Relaxed crystal structures

Ba4GeSb4 (P-43n), relaxed in r2SCAN+rVV10:
{"group": "P-43n", "cell": {"a": 14.165}, "sites": [["Ba", "8e", 0.8593, 0.8593, 0.8593], ["Ba", "24i", 0.1006, 0.1287, 0.3592], ["Ge", "2a", 0, 0, 0], ["Ge", "6d", 0.25, 0, 0.5], ["Sb", "8e", 0.1094, 0.1094, 0.1094], ["Sb", "24i", 0.1472, 0.8812, 0.3924]]}

Ba3AgGaTe5 (Pnma), relaxed in r2SCAN+rVV10:
{"group": "Pnma", "cell": {"a": 9.504, "b": 10.765, "c": 13.854}, "sites": [["Ba", "8d", 0.036, 0.9811, 0.666], ["Ba", "4c", 0.5765, 0.25, 0.5479], ["Ag", "4c", 0.3511, 0.25, 0.3312], ["Ga", "4c", 0.2079, 0.25, 0.5427], ["Te", "8d", 0.2972, 0.0473, 0.4574], ["Te", "4c", 0.2908, 0.25, 0.7245], ["Te", "4c", 0.9425, 0.25, 0.5137], ["Te", "4c", 0.1446, 0.25, 0.1938]]}

Ba3SiTe5 (Pnma), relaxed in r2SCAN+rVV10:
{"group": "Pnma", "cell": {"a": 13.274, "b": 10.559, "c": 9.509}, "sites": [["Ba", "8d", 0.3176, 0.988, 0.0713], ["Ba", "4c", 0.0173, 0.25, 0.1154], ["Si", "4c", 0.8939, 0.25, 0.6914], ["Te", "8d", 0.9422, 0.0593, 0.8278], ["Te", "4c", 0.7076, 0.25, 0.6544], ["Te", "4c", 0.0042, 0.25, 0.4797], ["Te", "4c", 0.2618, 0.25, 0.3125]]}

Ba3GeTe5 (Pnma), relaxed in r2SCAN+rVV10:
{"group": "Pnma", "cell": {"a": 13.297, "b": 10.616, "c": 9.58}, "sites": [["Ba", "8d", 0.3164, 0.9899, 0.0743], ["Ba", "4c", 0.0157, 0.25, 0.1162], ["Ge", "4c", 0.8936, 0.25, 0.6886], ["Te", "8d", 0.9435, 0.0579, 0.8336], ["Te", "4c", 0.7019, 0.25, 0.6544], ["Te", "4c", 0.0113, 0.25, 0.4762], ["Te", "4c", 0.2597, 0.25, 0.3123]]}

Ba11AlAs9 (Iba2), relaxed in r2SCAN+rVV10:
{"group": "Iba2", "cell": {"a": 12.304, "b": 13.056, "c": 17.418}, "sites": [["Ba", "8c", 0.4235, 0.2244, 0.6576], ["Ba", "8c", 0.6842, 0.053, 0.6257], ["Ba", "8c", 0.4007, 0.2303, 0.345], ["Ba", "8c", 0.6857, 0.0567, 0.3676], ["Ba", "8c", 0.8494, 0.1741, 0.0031], ["Ba", "4a", 0, 0, 0.6864], ["As", "8c", 0.8823, 0.1032, 0.4979], ["As", "4b", 0, 0.5, 0.2488], ["As", "8c", 0.1775, 0.1797, 0.6831], ["As", "8c", 0.4702, 0.0912, 0.4971], ["As", "8c", 0.1277, 0.1238, 0.3214], ["Al", "4a", 0, 0, 0.4012]]}

Ba11SnSiAs8 (Iba2), relaxed in r2SCAN+rVV10:
{"group": "Iba2", "cell": {"a": 12.422, "b": 13.028, "c": 17.818}, "sites": [["Ba", "8c", 0.4213, 0.2233, 0.6576], ["Ba", "8c", 0.6849, 0.0536, 0.6201], ["Ba", "8c", 0.3974, 0.2312, 0.3434], ["Ba", "8c", 0.6859, 0.057, 0.3732], ["Ba", "8c", 0.8554, 0.1729, 0.0049], ["Ba", "4a", 0, 0, 0.6909], ["As", "8c", 0.887, 0.096, 0.4956], ["Sn", "4b", 0, 0.5, 0.2495], ["As", "8c", 0.1742, 0.1843, 0.6803], ["As", "8c", 0.47, 0.0921, 0.4966], ["As", "8c", 0.1182, 0.1162, 0.328], ["Si", "4a", 0, 0, 0.404]]}

Ba11AlSb3As6 (Iba2), relaxed in r2SCAN:
{"group": "Iba2", "cell": {"a": 12.866, "b": 13.448, "c": 17.859}, "sites": [["Ba", "8c", 0.4278, 0.2272, 0.6576], ["Ba", "8c", 0.6821, 0.0523, 0.6235], ["Ba", "8c", 0.4118, 0.23, 0.3595], ["Ba", "8c", 0.696, 0.0539, 0.3738], ["Ba", "8c", 0.8589, 0.1648, 0.0083], ["Ba", "4a", 0, 0, 0.7013], ["As", "8c", 0.8845, 0.0993, 0.5037], ["Sb", "4b", 0, 0.5, 0.256], ["Sb", "8c", 0.1822, 0.1809, 0.6939], ["As", "8c", 0.4725, 0.0886, 0.5038], ["As", "8c", 0.1207, 0.1208, 0.3318], ["Al", "4a", 0, 0, 0.4075]]}

Ba11InSb3As6 (Iba2), relaxed in r2SCAN:
{"group": "Iba2", "cell": {"a": 12.878, "b": 13.517, "c": 17.819}, "sites": [["Ba", "8c", 0.4268, 0.2262, 0.6576], ["Ba", "8c", 0.682, 0.053, 0.6258], ["Ba", "8c", 0.4114, 0.2276, 0.3589], ["Ba", "8c", 0.6948, 0.0551, 0.375], ["Ba", "8c", 0.8575, 0.1663, 0.0072], ["Ba", "4a", 0, 0, 0.6984], ["As", "8c", 0.8803, 0.1056, 0.5073], ["Sb", "4b", 0, 0.5, 0.2572], ["Sb", "8c", 0.1807, 0.1798, 0.6937], ["As", "8c", 0.4722, 0.0881, 0.5041], ["As", "8c", 0.1316, 0.1302, 0.3258], ["In", "4a", 0, 0, 0.4026]]}

Ba11InSb2As7 (Iba2), relaxed in r2SCAN+rVV10:
{"group": "Iba2", "cell": {"a": 12.651, "b": 13.344, "c": 17.516}, "sites": [["Ba", "8c", 0.4317, 0.224, 0.6576], ["Ba", "8c", 0.6806, 0.0533, 0.6308], ["Ba", "8c", 0.4112, 0.2288, 0.3577], ["Ba", "8c", 0.6863, 0.0559, 0.3702], ["Ba", "8c", 0.8487, 0.1671, 0.0041], ["Ba", "4a", 0, 0, 0.6904], ["As", "8c", 0.8793, 0.1068, 0.5063], ["As", "4b", 0, 0.5, 0.2544], ["Sb", "8c", 0.1843, 0.1781, 0.6938], ["As", "8c", 0.4716, 0.0886, 0.5024], ["As", "8c", 0.1354, 0.1316, 0.3207], ["In", "4a", 0, 0, 0.3996]]}

Ba11InSb2As7 (Iba2), relaxed in r2SCAN+rVV10:
{"group": "Iba2", "cell": {"a": 12.373, "b": 13.309, "c": 17.771}, "sites": [["Ba", "8c", 0.4208, 0.2238, 0.6576], ["Ba", "8c", 0.6873, 0.0554, 0.6226], ["Ba", "8c", 0.3989, 0.2356, 0.3327], ["Ba", "8c", 0.6881, 0.0542, 0.3586], ["Ba", "8c", 0.8471, 0.1733, -0.0048], ["Ba", "4a", 0, 0, 0.6785], ["As", "8c", 0.8756, 0.1092, 0.4922], ["As", "4b", 0, 0.5, 0.2417], ["As", "8c", 0.1746, 0.1772, 0.6734], ["Sb", "8c", 0.4653, 0.1017, 0.49], ["As", "8c", 0.1351, 0.1295, 0.3099], ["In", "4a", 0, 0, 0.3918]]}
